Relaxed surfaces of RbCs4NbBiO3 (Pnnm)

Miller indices refer to the conventional cell with roughly a = 8.0 Å, b = 17.2 Å, c = 11.4 Å. A slab's termination, or an adsorbate's site, needn't be the most stable one. Unless it was free, the lattice is the bulk crystal's, which may come from another functional.

A (131) slab (20 Bi, 80 Cs, 20 Nb, 60 O and 20 Rb atoms), relaxed in r2SCAN+rVV10 with the first 88 atoms held:
200
Lattice="13.8212 0 0 -0.0565 25.9067 0 0 0 42.7027" pbc="T T F"
Cs 4.953 17.611 16.745
Cs 13.343 3.558 16.781
Cs 13.22 16.409 16.87
O 3.334 22.562 16.945
O 10.431 3.345 17.202
Cs 0.545 9.497 17.277
Cs 8.812 8.296 17.402
Cs 0.421 22.349 17.366
Bi 8.889 17.141 17.544
Cs 8.718 21.179 17.463
Nb 8.849 4.154 17.654
O 2.223 4.725 17.695
O 5.742 21.282 18.061
Cs 2.867 1.781 18.331
O 5.656 15.078 18.266
Rb 5.852 12.148 18.375
Cs 2.744 14.632 18.42
Rb 5.591 24.853 18.592
O 9.133 5.622 18.724
Cs 11.957 6.624 18.86
Cs 11.864 19.508 18.921
O 1.112 7.202 19.043
Bi 7.198 2.349 19.147
Nb 7.239 15.416 19.129
Nb 1.938 5.585 19.296
Bi 1.978 18.652 19.278
O 8.065 13.799 19.382
Cs 11.134 1.493 19.505
Cs 11.04 14.377 19.565
O 0.043 15.379 19.701
Rb 3.529 22.055 19.833
Cs 6.433 6.369 20.005
Rb 3.325 8.853 20.05
Cs 6.309 19.22 20.094
O 3.52 5.923 20.159
O 3.378 25.625 20.364
O 6.954 16.276 20.73
Nb 0.328 16.847 20.771
Bi 0.287 3.86 20.881
Cs 0.365 12.705 21.023
Cs 0.402 25.729 20.962
Cs 8.631 11.504 21.148
Cs 8.698 24.559 21.059
O 12.567 17.656 21.223
O 5.786 24.346 21.48
Cs 9.778 4.592 21.555
Cs 9.654 17.443 21.644
Cs 4.223 3.39 21.68
Cs 4.13 16.274 21.741
Bi 4.301 12.235 21.822
Nb 4.204 25.155 21.932
O 11.399 25.726 21.973
O 1.154 16.377 22.339
O 1.068 10.172 22.544
Cs 12.044 22.782 22.609
Rb 1.263 7.242 22.653
Cs 11.977 9.726 22.698
Rb 1.003 19.947 22.869
O 4.545 0.717 23.002
Cs 7.369 1.719 23.137
Cs 7.276 14.602 23.198
O 10.345 2.297 23.321
Nb 2.65 10.51 23.407
Bi 2.553 23.35 23.425
Nb 11.171 0.68 23.574
Bi 11.211 13.747 23.555
O 3.476 8.893 23.659
Cs 6.452 9.471 23.843
Cs 6.489 22.494 23.782
O 9.276 10.473 23.978
Rb 12.762 17.149 24.111
Cs 1.844 1.463 24.283
Rb 12.558 3.947 24.328
O 12.753 1.017 24.437
Cs 1.721 14.315 24.372
O 12.611 20.72 24.642
O 2.366 11.37 25.007
Nb 9.561 11.942 25.049
Cs 9.635 20.823 25.24
Bi 9.464 24.862 25.158
Cs 9.598 7.8 25.3
Cs 4.11 19.654 25.336
Cs 4.043 6.598 25.425
O 7.979 12.751 25.5
O 1.198 19.44 25.757
Cs 5.133 25.593 25.833
Cs 5.066 12.537 25.921
Cs 13.4 24.391 25.958
Cs 3.79 22.964 7.412
Cs 8.43 25.884 8.396
Bi 4.448 0.506 8.922
Cs 1.073 2.444 9.243
O 2.401 23.217 9.907
Cs 12.275 24.763 9.892
Rb 0.59 21.164 10.057
Cs 7.026 3.436 10.218
Bi 10.899 2.623 10.481
Nb 2.595 24.932 10.563
O 0.999 25.85 10.675
O 9.462 25.069 11.232
Rb 12.499 5.976 11.447
Cs 6.487 24.438 11.494
O 12.859 8.613 11.851
Nb 9.476 0.791 12.108
Cs 9.949 9.786 12.078
Cs 9.74 22.217 12.052
O 3.399 24.802 12.213
O 7.715 1.305 12.293
Cs 3.603 8.68 12.588
Cs 3.653 21.865 12.551
Cs 4.675 1.557 12.764
Cs 13.368 0.631 13.114
Bi 13.45 22.266 13.43
Nb 13.098 9.089 13.583
O 5.235 10.864 13.592
O 10.229 0.735 13.789
O 12.154 10.62 13.863
Cs 7.228 19.667 14.032
Cs 7.747 6.708 14.084
O 1.064 9.235 14.09
Rb 10.571 17.396 14.14
O 10.179 20.195 14.225
O 7.928 9.589 14.304
Cs 2.492 11.828 14.288
Rb 10.318 3.683 14.359
Nb 6.406 10.432 14.918
Nb 11.796 20.545 15.026
Cs 2.625 24.632 14.986
Bi 11.793 7.005 15.062
Cs 1.776 19.258 15.091
Bi 6.602 23.547 15.106
Cs 1.855 6.497 15.319
Rb 7.821 1.231 15.359
Rb 6.77 14.485 15.366
O 12.612 18.944 15.415
O 4.624 20.267 15.407
Cs 10.124 11.546 15.601
Cs 10.681 24.332 15.61
O 6.993 11.904 15.847
O 8.004 4.562 16.079
Nb 4.908 21.734 16.493
Cs 5.045 4.761 16.64
O 11.508 21.437 16.596
Bi 4.948 8.695 16.679
Bi 13.462 7.401 26.024
Cs 13.364 11.335 26.063
O 6.845 20.565 26.106
Nb 13.445 20.268 26.21
O 10.406 11.533 26.624
O 11.417 4.192 26.856
Cs 8.286 4.549 27.102
Cs 7.672 17.67 27.093
Rb 11.64 1.611 27.337
Rb 10.589 14.864 27.344
O 13.729 21.735 27.296
O 5.741 23.058 27.287
Cs 2.733 9.598 27.384
Bi 6.616 9.09 27.641
Bi 11.751 18.455 27.597
Cs 2.756 22.744 27.612
Cs 1.907 17.37 27.717
Nb 6.557 21.458 27.677
Nb 12.004 5.664 27.785
Rb 8.092 12.413 28.343
Cs 2.097 4.268 28.414
O 10.481 6.506 28.399
O 8.174 21.807 28.477
O 3.524 6.861 28.612
Cs 10.663 9.387 28.618
Rb 7.782 24.606 28.563
Cs 11.125 22.335 28.671
O 6.256 5.476 28.84
O 8.181 15.36 28.914
O 13.175 5.232 29.111
Nb 5.311 7.007 29.12
Bi 4.903 19.736 29.273
Cs 5.041 15.464 29.588
Cs 13.735 14.538 29.938
Cs 0.985 7.415 30.115
Cs 0.879 20.138 30.152
O 10.695 14.791 30.41
O 1.133 17.2 30.49
Cs 8.46 6.309 30.625
Nb 8.933 15.305 30.595
Cs 8.613 19.786 30.651
O 5.551 7.482 30.852
Cs 11.866 17.564 31.209
Rb 5.91 10.12 31.256
O 8.891 16.933 31.471
O 3.533 16.152 32.028
Nb 1.937 17.07 32.139
Bi 7.511 13.472 32.221
Cs 11.384 12.659 32.484
Rb 3.942 20.838 32.645
Cs 6.078 17.239 32.81
O 2.131 18.785 32.795
Cs 3.515 13.651 33.46
Bi 0.14 15.589 33.78
Cs 9.923 16.118 34.307
Cs 0.741 19.039 35.291

A (130) slab (20 Bi, 80 Cs, 20 Nb, 60 O and 20 Rb atoms), relaxed in r2SCAN+rVV10 with the first 40 atoms held:
200
Lattice="11.2965 0 0 0 29.3364 0 0 0 39.3477" pbc="T T F"
Bi 5.648 17.4 17.433
Bi 0 12.823 17.871
O 5.648 13.601 17.89
Cs 2.047 25.769 17.884
Cs 9.25 25.769 17.884
Rb 5.648 21.133 18.034
O 0 28.067 18.034
Cs 3.724 11.391 18.531
Cs 7.573 11.391 18.531
Cs 1.924 16.309 18.571
Cs 9.372 16.309 18.571
Rb 0 6.988 18.769
Nb 5.648 15.032 19.047
Cs 3.602 2.158 19.056
Cs 7.695 2.158 19.056
O 4.175 24.214 19.21
O 7.121 24.214 19.21
O 1.473 9.484 19.254
O 9.823 9.484 19.254
Nb 0 10.525 19.583
Nb 0 28.693 19.764
O 1.473 0.397 20.094
O 9.823 0.397 20.094
O 4.175 15.004 20.138
O 7.121 15.004 20.138
Cs 3.602 7.724 20.291
Cs 7.695 7.724 20.291
Nb 5.648 24.186 20.301
Rb 0 2.893 20.579
Cs 1.924 22.909 20.777
Cs 9.372 22.909 20.777
Cs 3.724 27.827 20.816
Cs 7.573 27.827 20.816
O 0 11.151 21.313
Rb 5.648 18.085 21.314
Cs 2.047 13.449 21.463
Cs 9.25 13.449 21.463
O 5.648 25.617 21.457
Bi 0 26.395 21.476
Bi 5.648 21.818 21.914
Cs 2.425 14.19 8.339
Cs 8.871 14.19 8.339
Bi 5.648 1.341 8.506
Cs 2.274 9.539 8.532
Cs 9.023 9.539 8.532
O 0 12.046 8.785
Cs 2.196 29.254 8.776
Cs 9.101 29.254 8.776
Rb 5.648 4.9 8.912
Cs 3.598 24.696 9.029
Cs 7.699 24.696 9.029
Bi 0 26.024 9.023
O 5.648 26.718 8.958
Rb 0 20.408 9.584
Nb 5.648 28.221 9.993
O 4.119 8.006 10.09
O 7.177 8.006 10.09
O 1.499 22.688 10.43
O 9.798 22.688 10.43
Nb 0 12.356 10.586
Nb 0 23.739 10.672
O 1.459 13.394 10.989
O 9.838 13.394 10.989
Cs 3.576 20.826 11.049
Cs 7.72 20.826 11.049
Nb 5.648 8.005 11.097
O 4.173 28.221 11.103
O 7.123 28.221 11.103
Cs 1.963 6.499 11.443
Cs 9.334 6.499 11.443
Rb 0 15.902 11.507
Cs 3.707 11.668 11.819
Cs 7.59 11.668 11.819
Bi 0 9.946 12.112
Rb 5.648 1.752 12.162
O 5.648 9.437 12.259
Cs 2.063 26.672 12.304
Cs 9.233 26.672 12.304
O 0 24.381 12.396
Bi 5.648 5.619 12.709
Bi 5.648 23.847 12.769
Cs 2.087 2.839 13.105
Cs 9.209 2.839 13.105
O 5.648 20.045 13.241
O 0 5.109 13.304
Bi 0 19.341 13.294
Rb 5.648 27.581 13.464
Cs 3.703 17.781 13.701
Cs 7.593 17.781 13.701
Cs 1.949 22.88 13.937
Cs 9.347 22.88 13.937
Rb 0 13.461 14.143
Cs 3.59 8.636 14.414
Cs 7.706 8.636 14.414
Nb 5.648 21.485 14.403
O 1.473 15.985 14.611
O 9.824 15.985 14.611
O 4.159 1.477 14.699
O 7.137 1.477 14.699
Nb 0 5.776 15.025
Nb 0 17.021 14.973
O 1.468 6.828 15.332
O 9.829 6.828 15.332
O 4.184 21.491 15.505
O 7.113 21.491 15.505
Cs 3.563 14.228 15.741
Cs 7.733 14.228 15.741
Nb 5.648 1.381 15.761
Rb 0 9.317 15.871
Cs 3.708 4.916 16.113
Cs 7.589 4.916 16.113
Cs 1.928 0.093 16.187
Cs 9.369 0.093 16.187
O 0 17.612 16.713
Rb 5.648 24.533 16.669
Bi 0 3.537 16.815
Cs 2.082 19.92 16.784
Cs 9.215 19.92 16.784
O 5.648 2.779 16.952
Bi 5.648 28.302 17.309
Bi 5.648 10.916 22.039
O 5.648 7.102 22.396
Bi 0 6.345 22.533
Cs 2.082 19.298 22.564
Cs 9.215 19.298 22.564
O 0 21.606 22.635
Rb 5.648 14.685 22.679
Cs 3.708 4.966 23.234
Cs 7.589 4.966 23.234
Cs 1.928 9.789 23.161
Cs 9.369 9.789 23.161
Rb 0 0.565 23.477
Nb 5.648 8.501 23.586
Cs 3.563 24.99 23.607
Cs 7.733 24.99 23.607
O 4.184 17.727 23.842
O 7.113 17.727 23.842
O 1.468 3.054 24.015
O 9.829 3.054 24.015
Nb 0 4.106 24.323
Nb 0 22.197 24.374
O 4.159 8.404 24.649
O 7.137 8.404 24.649
O 1.473 23.233 24.737
O 9.824 23.233 24.737
Cs 3.59 1.245 24.934
Cs 7.706 1.245 24.934
Nb 5.648 17.733 24.945
Rb 0 25.757 25.204
Cs 1.949 16.338 25.41
Cs 9.347 16.338 25.41
Cs 3.703 21.437 25.647
Cs 7.593 21.437 25.647
Rb 5.648 11.637 25.883
O 0 4.772 26.044
O 5.648 19.173 26.107
Bi 0 19.877 26.054
Cs 2.087 7.043 26.243
Cs 9.209 7.043 26.243
Bi 5.648 4.262 26.639
Bi 5.648 15.371 26.578
Cs 2.063 12.546 27.043
Cs 9.233 12.546 27.043
O 0 14.837 26.952
O 5.648 0.445 27.089
Rb 5.648 8.13 27.186
Bi 0 29.272 27.236
Cs 3.707 27.55 27.529
Cs 7.59 27.55 27.529
Rb 0 23.316 27.84
Cs 1.963 3.382 27.905
Cs 9.334 3.382 27.905
O 4.173 10.997 28.244
O 7.123 10.997 28.244
Nb 5.648 1.877 28.251
Cs 3.576 18.392 28.298
Cs 7.72 18.392 28.298
O 1.459 25.824 28.358
O 9.838 25.824 28.358
Nb 0 15.479 28.675
Nb 0 26.862 28.762
O 1.499 16.53 28.917
O 9.798 16.53 28.917
O 4.119 1.875 29.258
O 7.177 1.875 29.258
Nb 5.648 10.997 29.355
Rb 0 18.81 29.763
Bi 0 13.194 30.324
Cs 3.598 14.522 30.319
Cs 7.699 14.522 30.319
Rb 5.648 4.981 30.435
O 5.648 12.5 30.39
Cs 2.196 9.964 30.572
Cs 9.101 9.964 30.572
O 0 27.172 30.563
Cs 2.274 0.342 30.816
Cs 9.023 0.342 30.816
Bi 5.648 8.541 30.841
Cs 2.425 25.028 31.009
Cs 8.871 25.028 31.009
